Relaxed structures from a DFT study of interstitial Cu at the Ga core of the 90° Shockley partial in GaAs (F-43m)

They can include metastable forms and reference structures, such as a clean host or a free molecule. Learned potentials proposed many of the starting structures, and made any amorphous part.

The defect in the dipole's cell (As288CuGa288, charge +3), relaxed in r2SCAN:
577
Lattice="19.6274 -19.6999 0.0151 21.968 19.6999 -0.0305 0 0 16.0337" pbc="T T T"
As 20.435 -16.821 0.017
Ga 22.718 -15.982 0.021
As 15.678 -13.537 0.015
As 22.617 -13.529 0.012
Ga 17.996 -12.713 0.015
Ga 24.891 -12.662 0.007
As 10.977 -10.266 0.026
As 17.966 -10.253 0.01
As 24.872 -10.223 0.001
Ga 13.311 -9.444 0.005
Ga 20.283 -9.435 0.007
As 20.321 -6.975 0.003
As 27.197 -6.978 -0.002
Ga 15.698 -6.173 0
Ga 29.503 -6.193 0.017
Ga 8.617 -6.118 0.023
Ga 22.637 -6.149 -0.001
As 22.759 -3.689 -0.005
As 29.561 -3.738 0.01
As 8.552 -3.638 0.027
Ga 3.821 -2.866 0.023
As 18.505 -0.43 -0.004
Ga 1.115 0.424 0.029
Ga 14.183 0.634 0.026
As 35.445 2.823 0.005
As 21.136 2.879 -0.01
Ga 23.477 3.719 -0.011
Ga 37.756 3.707 -0.008
Ga 16.631 3.761 -0.001
As 30.598 6.1 0.032
As 16.689 6.191 -0.001
As 23.582 6.172 -0.005
Ga 32.936 6.944 0.002
Ga 18.999 6.994 -0.005
Ga 25.916 6.983 0.001
As 12.134 9.422 -0.013
As 19.018 9.439 0
As 25.952 9.445 -0.001
Ga 14.431 10.217 0.024
Ga 21.32 10.267 -0.007
Ga 28.28 10.264 0.014
As 21.284 12.722 -0.009
As 28.263 12.737 -0.001
Ga 16.69 13.468 -0.01
Ga 23.588 13.545 -0.01
As 23.484 16.001 -0.018
Ga 18.852 16.799 -0.018
As 3.474 -0.413 0.094
Ga 7.965 0.508 0.051
Ga 30.586 3.615 0.085
As 14.404 12.651 0.067
Ga 31.873 -3.013 0.215
As 32.431 -0.625 0.726
As 34.725 -0.618 1.742
Ga 11.067 0.659 1.846
As 12.234 -3.632 1.911
As 28.788 -0.474 1.944
Ga 24.323 0.433 1.924
As 16.984 -16.818 2.014
Ga 19.284 -15.982 2.021
As 19.167 -13.532 2.016
As 26.037 -13.482 1.998
Ga 14.469 -12.758 2.021
Ga 21.467 -12.708 2.015
As 14.464 -10.275 2.016
As 21.435 -10.255 2.008
As 28.301 -10.237 1.991
Ga 30.612 -9.495 2.001
Ga 9.811 -9.415 2.034
Ga 16.797 -9.447 2.016
Ga 23.733 -9.424 2.008
As 30.604 -7.073 2.006
As 16.838 -6.975 2.018
As 23.765 -6.974 2.003
As 9.82 -6.92 2.027
Ga 19.174 -6.158 2.007
Ga 26.069 -6.166 1.999
Ga 12.171 -6.118 1.97
As 5.045 -3.659 2.032
As 19.297 -3.693 2.006
As 26.162 -3.712 1.994
Ga 35.107 -3.035 2.008
Ga 14.64 -2.877 1.972
Ga 21.639 -2.858 1.993
Ga 28.468 -2.929 2.01
As 15.045 -0.42 2.01
As 21.959 -0.409 1.974
Ga 17.415 0.435 1.988
Ga 39.277 0.432 1.973
As 4.24 2.882 2.008
As 17.691 2.877 1.996
As 24.631 2.877 1.982
As 10.894 3.047 1.964
Ga 34.154 3.567 2.01
Ga 20.017 3.71 1.992
Ga 27.009 3.671 1.994
Ga 6.476 3.788 1.996
Ga 13.208 3.803 2.019
As 27.084 6.139 1.999
As 34.099 6.066 1.998
As 13.252 6.224 1.998
As 20.12 6.161 1.998
Ga 29.434 6.935 2.042
Ga 8.687 7.04 1.957
Ga 15.563 6.988 2.012
Ga 22.436 6.995 1.998
As 15.573 9.42 2.024
As 29.457 9.423 2.018
As 22.472 9.451 1.999
Ga 17.868 10.242 2.006
Ga 24.79 10.276 2.001
As 17.832 12.688 2.005
As 24.769 12.739 1.997
Ga 20.118 13.525 1.996
Ga 27.088 13.572 2.005
As 20.01 15.977 1.984
Ga 22.29 16.816 1.983
As 21.969 19.273 1.987
Ga 32.89 -6.296 2.114
Ga 7.368 -2.794 2.062
Ga 4.687 0.445 2.063
As 31.707 2.77 2.138
As 32.854 -3.868 2.24
As 7.135 -0.322 2.198
Ga 31.033 0.397 2.453
As 11.744 -0.439 3.873
As 38.081 -0.431 3.915
Ga 27.642 0.408 3.896
Ga 35.695 0.413 3.88
As 20.44 -16.823 4.021
Ga 22.723 -15.985 4.032
As 15.674 -13.549 4.019
As 22.613 -13.537 4.019
Ga 17.994 -12.722 4.018
Ga 24.895 -12.703 4.02
As 10.978 -10.275 4.032
As 17.968 -10.263 4.014
As 24.858 -10.262 4.011
Ga 27.151 -9.462 4.001
Ga 13.303 -9.416 4.016
Ga 20.284 -9.44 4.011
As 20.323 -6.981 4.006
As 27.154 -7.033 4.004
As 13.324 -6.926 4.004
Ga 29.464 -6.327 4.009
Ga 15.674 -6.127 4.015
Ga 22.636 -6.15 4.003
Ga 8.661 -6.041 4.039
As 29.457 -3.914 3.998
As 36.24 -3.766 4.031
As 22.754 -3.695 3.995
As 15.768 -3.648 4.02
As 8.67 -3.527 4.049
Ga 3.793 -2.875 4.023
Ga 11.13 -2.858 3.962
Ga 18.15 -2.856 4.003
Ga 25.07 -2.871 3.992
As 3.477 -0.416 4.012
As 18.456 -0.405 4.026
As 25.34 -0.419 3.963
Ga 1.142 0.426 3.99
Ga 20.835 0.43 3.989
As 28.145 2.829 4.021
As 14.286 2.895 3.99
As 21.14 2.876 3.991
As 35.416 2.854 3.997
As 7.552 3.013 4.022
Ga 16.594 3.711 4.007
Ga 23.482 3.708 3.987
Ga 37.754 3.695 3.981
Ga 9.799 3.884 4.028
As 16.677 6.154 4.011
As 23.589 6.167 3.996
As 9.828 6.29 3.968
Ga 32.938 6.931 4.011
Ga 12.131 7.034 4.008
Ga 18.984 6.975 4.003
Ga 25.923 6.986 4
As 19.011 9.422 4.005
As 12.129 9.455 4.007
As 25.964 9.455 4.001
Ga 14.438 10.206 4.037
Ga 21.312 10.258 4.003
Ga 28.296 10.287 4.013
As 21.276 12.711 3.999
As 28.298 12.773 4.006
Ga 16.69 13.486 4.017
Ga 23.578 13.536 3.997
As 23.465 15.991 3.988
Ga 18.855 16.819 3.981
Ga 14.036 0.455 4.061
Ga 30.569 3.607 4.133
As 30.593 6.092 4.074
As 14.423 12.63 4.077
Ga 31.667 -3.04 4.243
Ga 8.074 0.636 4.343
As 31.15 -0.637 4.771
Ga 10.271 0.63 5.477
As 28.845 -0.62 5.757
As 34.781 -0.481 5.928
Ga 39.257 0.419 5.927
As 10.935 2.953 5.946
As 16.96 -16.828 6.018
Ga 19.268 -15.997 6.023
As 19.157 -13.542 6.024
As 26.031 -13.487 6.037
Ga 14.507 -12.715 6.025
Ga 21.459 -12.717 6.024
As 21.426 -10.263 6.018
As 14.484 -10.247 6.015
As 28.299 -10.232 6.011
Ga 30.605 -9.471 6.028
Ga 9.812 -9.416 6.036
Ga 16.812 -9.432 6.014
Ga 23.724 -9.434 6.013
As 16.851 -6.968 6.004
As 23.75 -6.986 6.01
As 30.602 -7.045 6.036
As 9.822 -6.922 6.038
Ga 19.183 -6.153 6.006
Ga 26.054 -6.193 6.009
Ga 12.167 -6.09 6.026
As 4.993 -3.707 6.023
As 19.308 -3.694 5.994
As 26.122 -3.749 6.006
As 12.221 -3.596 6.038
Ga 28.423 -3.024 5.983
Ga 21.645 -2.859 5.997
Ga 35.082 -2.943 6.018
Ga 7.29 -2.823 6.036
Ga 14.627 -2.803 6.048
As 21.96 -0.411 5.986
Ga 24.29 0.444 5.979
As 4.218 2.882 6.028
As 17.697 2.87 6.006
As 24.612 2.886 5.999
Ga 20.019 3.701 5.997
Ga 26.973 3.699 5.996
Ga 34.235 3.684 6.04
Ga 6.467 3.777 6.045
Ga 13.219 3.755 5.999
As 34.153 6.145 6.014
As 13.255 6.19 5.995
As 20.121 6.155 6.004
As 27.072 6.158 6.011
Ga 8.684 7.041 5.99
Ga 15.557 6.98 6.019
Ga 22.436 6.983 6.001
Ga 29.417 6.964 6.05
As 15.575 9.415 6.037
As 22.468 9.438 6.005
As 29.451 9.441 6.025
Ga 17.872 10.232 6.01
Ga 24.783 10.256 6.005
As 17.842 12.674 6.009
As 24.749 12.715 6.001
Ga 20.121 13.534 6.001
Ga 27.062 13.537 6.004
As 20.011 15.99 5.989
Ga 22.293 16.827 5.991
As 21.99 19.287 5.962
Ga 32.899 -6.283 6.091
As 6.742 -0.407 6.109
Ga 4.461 0.423 6.067
Ga 17.325 0.43 6.053
As 32.868 -3.852 6.171
As 14.93 -0.346 6.171
As 31.907 2.822 6.152
Ga 32.553 0.442 6.46
As 10.161 -0.401 7.731
Ga 10.801 -2.799 7.936
As 25.493 -0.415 7.924
Ga 27.893 0.421 7.89
Ga 35.938 0.388 7.883
As 20.421 -16.825 8.033
Ga 22.702 -15.985 8.036
As 15.679 -13.539 8.031
As 22.612 -13.531 8.03
Ga 17.997 -12.715 8.03
Ga 24.887 -12.663 8.024
As 10.978 -10.265 8.043
As 17.967 -10.254 8.022
As 24.87 -10.223 8.02
Ga 13.31 -9.437 8.022
Ga 20.283 -9.433 8.021
Ga 27.169 -9.413 8.011
As 13.353 -6.96 8.003
As 20.32 -6.972 8.016
As 27.195 -6.972 8.016
Ga 15.699 -6.157 8.011
Ga 29.503 -6.192 8.033
Ga 8.588 -6.137 8.04
Ga 22.636 -6.145 8.014
As 36.232 -3.79 8.005
As 8.496 -3.675 8.043
As 15.828 -3.696 7.997
As 22.757 -3.685 8.006
As 29.561 -3.736 8.026
Ga 3.803 -2.871 8.038
Ga 18.188 -2.872 8.005
Ga 25.078 -2.856 8.004
As 18.54 -0.426 7.986
As 38.239 -0.435 7.969
Ga 1.099 0.419 8.043
Ga 20.86 0.432 7.981
As 35.446 2.822 8.022
As 7.619 2.892 8.013
As 21.143 2.878 8.002
As 28.18 2.858 7.978
As 14.367 3.016 8.006
Ga 23.477 3.716 8.003
Ga 37.757 3.704 8.008
Ga 9.851 3.804 7.954
Ga 16.651 3.774 8.006
As 30.598 6.1 8.048
As 9.832 6.229 7.974
As 16.714 6.202 8.017
As 23.581 6.168 8.01
Ga 32.936 6.945 8.019
Ga 12.129 7.007 7.994
Ga 19.011 7.006 8.01
Ga 25.912 6.976 8.017
As 12.131 9.43 8.003
As 19.025 9.447 8.017
As 25.945 9.436 8.016
Ga 14.429 10.221 8.04
Ga 21.323 10.271 8.009
Ga 28.27 10.251 8.03
As 21.281 12.723 8.007
As 28.242 12.717 8.016
Ga 16.691 13.471 8.006
Ga 23.583 13.542 8.007
As 23.471 15.997 7.999
Ga 18.855 16.801 7.998
As 3.441 -0.419 8.101
Ga 7.873 0.417 8.097
Ga 30.585 3.615 8.101
As 14.405 12.655 8.084
Ga 31.874 -3.012 8.231
Ga 13.904 0.635 8.249
As 32.433 -0.624 8.743
Ga 11.665 0.668 9.298
As 34.728 -0.617 9.758
As 12.233 -3.582 9.881
Ga 24.331 0.434 9.939
As 10.968 2.959 9.931
As 16.981 -16.82 10.034
Ga 19.28 -15.984 10.039
As 19.165 -13.533 10.033
As 26.033 -13.492 10.011
Ga 14.469 -12.759 10.036
Ga 21.465 -12.708 10.031
As 14.466 -10.277 10.029
As 21.433 -10.254 10.025
As 28.298 -10.236 10.007
Ga 16.799 -9.45 10.028
Ga 30.608 -9.491 10.015
Ga 9.814 -9.409 10.05
Ga 23.731 -9.42 10.024
As 30.603 -7.069 10.023
As 16.843 -6.98 10.023
As 23.762 -6.97 10.019
As 9.825 -6.912 10.036
Ga 19.176 -6.159 10.022
Ga 26.067 -6.161 10.017
Ga 12.171 -6.077 9.969
As 5.018 -3.679 10.05
As 19.304 -3.694 10.019
As 26.16 -3.707 10.01
Ga 35.108 -3.035 10.025
Ga 21.644 -2.855 10.01
Ga 28.466 -2.928 10.026
Ga 14.674 -2.842 9.979
As 28.783 -0.472 9.96
As 15.242 -0.429 9.991
As 21.974 -0.407 9.981
Ga 17.523 0.431 10.008
Ga 39.281 0.43 9.998
As 4.223 2.878 10.023
As 17.727 2.881 10.003
As 24.634 2.879 9.998
Ga 34.154 3.566 10.026
Ga 20.034 3.715 10.008
Ga 27.01 3.673 10.011
Ga 6.465 3.772 9.975
Ga 13.208 3.857 9.966
As 27.085 6.14 10.016
As 34.098 6.065 10.014
As 20.131 6.165 10.013
As 13.272 6.264 10.013
Ga 8.683 7.04 9.962
Ga 15.579 7.01 10.017
Ga 22.442 6.996 10.015
As 15.583 9.438 10.038
As 29.459 9.425 10.033
As 22.473 9.451 10.016
Ga 17.876 10.254 10.021
Ga 24.788 10.271 10.018
As 17.835 12.697 10.023
As 24.759 12.731 10.015
Ga 20.121 13.53 10.014
Ga 27.075 13.558 10.021
As 20.01 15.981 10.004
Ga 22.29 16.819 10.004
As 21.975 19.276 10.019
Ga 32.89 -6.295 10.131
Ga 7.332 -2.815 10.083
Ga 4.612 0.432 10.092
Ga 29.435 6.937 10.059
As 6.99 -0.36 10.215
As 31.705 2.77 10.154
As 32.854 -3.867 10.257
Ga 31.03 0.397 10.468
As 11.799 -0.397 11.688
Ga 11.164 -2.805 11.944
As 38.081 -0.43 11.937
Ga 27.641 0.409 11.916
Ga 35.694 0.413 11.898
Ga 14.12 0.454 11.922
As 14.302 2.906 11.949
Ga 9.833 3.857 11.932
As 20.437 -16.823 12.043
Ga 22.719 -15.984 12.043
As 15.674 -13.549 12.036
As 22.611 -13.536 12.037
Ga 17.994 -12.722 12.035
Ga 24.893 -12.701 12.024
As 10.978 -10.275 12.046
As 17.968 -10.263 12.031
As 24.857 -10.26 12.025
Ga 27.15 -9.462 12.016
Ga 13.302 -9.415 12.024
Ga 20.284 -9.44 12.028
As 20.323 -6.982 12.023
As 27.153 -7.032 12.021
As 13.325 -6.924 12
Ga 29.464 -6.327 12.027
Ga 15.683 -6.15 12.023
Ga 22.635 -6.149 12.022
Ga 8.669 -6.033 12.045
As 29.456 -3.914 12.015
As 36.24 -3.765 12.049
As 15.787 -3.679 12.014
As 22.755 -3.693 12.014
As 8.692 -3.514 12.048
Ga 3.793 -2.878 12.047
Ga 18.167 -2.87 12.024
Ga 25.071 -2.868 12.012
As 18.545 -0.42 12.04
As 25.338 -0.416 11.985
Ga 1.14 0.426 12.035
Ga 20.899 0.434 12.019
As 28.145 2.83 12.039
As 21.154 2.883 12.012
As 35.415 2.854 12.015
As 7.56 3.022 12.01
Ga 16.601 3.723 11.986
Ga 23.493 3.714 12.008
Ga 37.753 3.694 12
As 16.686 6.165 12.017
As 23.595 6.172 12.015
As 9.836 6.272 11.959
Ga 32.938 6.931 12.028
Ga 12.13 7.046 12.007
Ga 18.992 6.981 12.013
Ga 25.928 6.99 12.017
As 19.015 9.427 12.02
As 12.126 9.463 12.023
As 25.968 9.459 12.018
Ga 21.315 10.261 12.02
Ga 28.3 10.291 12.029
As 21.277 12.714 12.018
As 28.303 12.778 12.019
Ga 16.691 13.488 12.035
Ga 23.579 13.536 12.017
As 23.465 15.991 12.011
Ga 18.855 16.82 12
As 3.473 -0.419 12.073
As 30.593 6.093 12.091
Ga 14.439 10.209 12.05
As 14.423 12.633 12.094
Ga 30.569 3.608 12.15
Ga 31.666 -3.04 12.259
Ga 7.96 0.626 12.271
As 31.149 -0.637 12.787
Ga 10.238 0.735 13.18
As 28.845 -0.621 13.775
As 34.777 -0.482 13.944
As 10.931 2.982 13.922
Ga 13.218 3.766 13.931
As 16.961 -16.826 14.038
Ga 19.269 -15.994 14.044
As 19.156 -13.54 14.043
As 26.035 -13.476 14.045
Ga 14.505 -12.714 14.04
Ga 21.459 -12.717 14.041
As 21.425 -10.262 14.036
As 14.482 -10.246 14.027
As 28.303 -10.239 14.021
Ga 30.607 -9.471 14.046
Ga 16.812 -9.438 14.033
Ga 23.724 -9.435 14.028
As 16.851 -6.975 14.023
As 23.75 -6.987 14.027
As 9.824 -6.922 14.048
Ga 19.184 -6.162 14.027
Ga 26.054 -6.194 14.026
Ga 12.172 -6.116 14.027
As 5.017 -3.696 14.042
As 19.313 -3.702 14.019
As 26.122 -3.75 14.024
As 12.219 -3.621 14.026
Ga 28.423 -3.024 14.001
Ga 14.628 -2.915 14.042
Ga 21.652 -2.861 14.021
Ga 35.08 -2.943 14.035
Ga 7.333 -2.843 14.044
As 15.013 -0.442 14.032
As 21.975 -0.413 14.029
Ga 24.302 0.445 14.012
Ga 39.252 0.42 13.952
Ga 17.478 0.492 14.036
As 4.23 2.889 14.04
As 17.694 2.918 14.014
As 24.616 2.888 14.021
Ga 20.037 3.719 14.015
Ga 26.977 3.701 14.016
Ga 6.472 3.796 14.027
As 34.152 6.145 14.031
As 13.256 6.196 13.997
As 20.125 6.168 14.021
As 27.074 6.161 14.03
Ga 8.695 7.031 13.983
Ga 15.559 6.983 14.021
Ga 22.444 6.991 14.019
As 22.473 9.446 14.023
As 29.453 9.443 14.042
Ga 17.873 10.231 14.025
Ga 24.79 10.263 14.023
As 17.842 12.673 14.026
As 24.759 12.723 14.019
Ga 20.121 13.533 14.02
Ga 27.076 13.545 14.02
As 20.011 15.99 14.009
Ga 22.294 16.827 14.013
As 21.983 19.286 13.995
Ga 9.813 -9.418 14.051
As 30.602 -7.046 14.054
Ga 32.898 -6.284 14.108
Ga 4.506 0.437 14.109
Ga 34.234 3.684 14.057
Ga 29.419 6.965 14.068
As 15.575 9.416 14.052
As 32.866 -3.853 14.189
As 6.827 -0.413 14.154
Cu 12.514 0.021 14.243
As 31.906 2.821 14.169
Ga 32.55 0.441 14.476
As 10.611 -0.362 15.734
Ga 27.898 0.42 15.911
Ga 35.931 0.389 15.9
Ga 9.843 3.826 15.937
Ga 27.174 -9.421 16.024
As 13.35 -6.968 16.02
As 36.23 -3.793 16.022
As 15.821 -3.706 16.028
Ga 18.183 -2.884 16.021
Ga 25.081 -2.858 16.023
Ga 10.898 -2.834 15.992
As 25.5 -0.417 15.951
As 38.229 -0.438 15.987
Ga 20.85 0.434 16.013
As 7.612 2.941 16.022
As 28.182 2.858 15.997
As 14.287 3.026 16.004
As 9.836 6.243 15.987
Ga 12.137 6.999 16.007
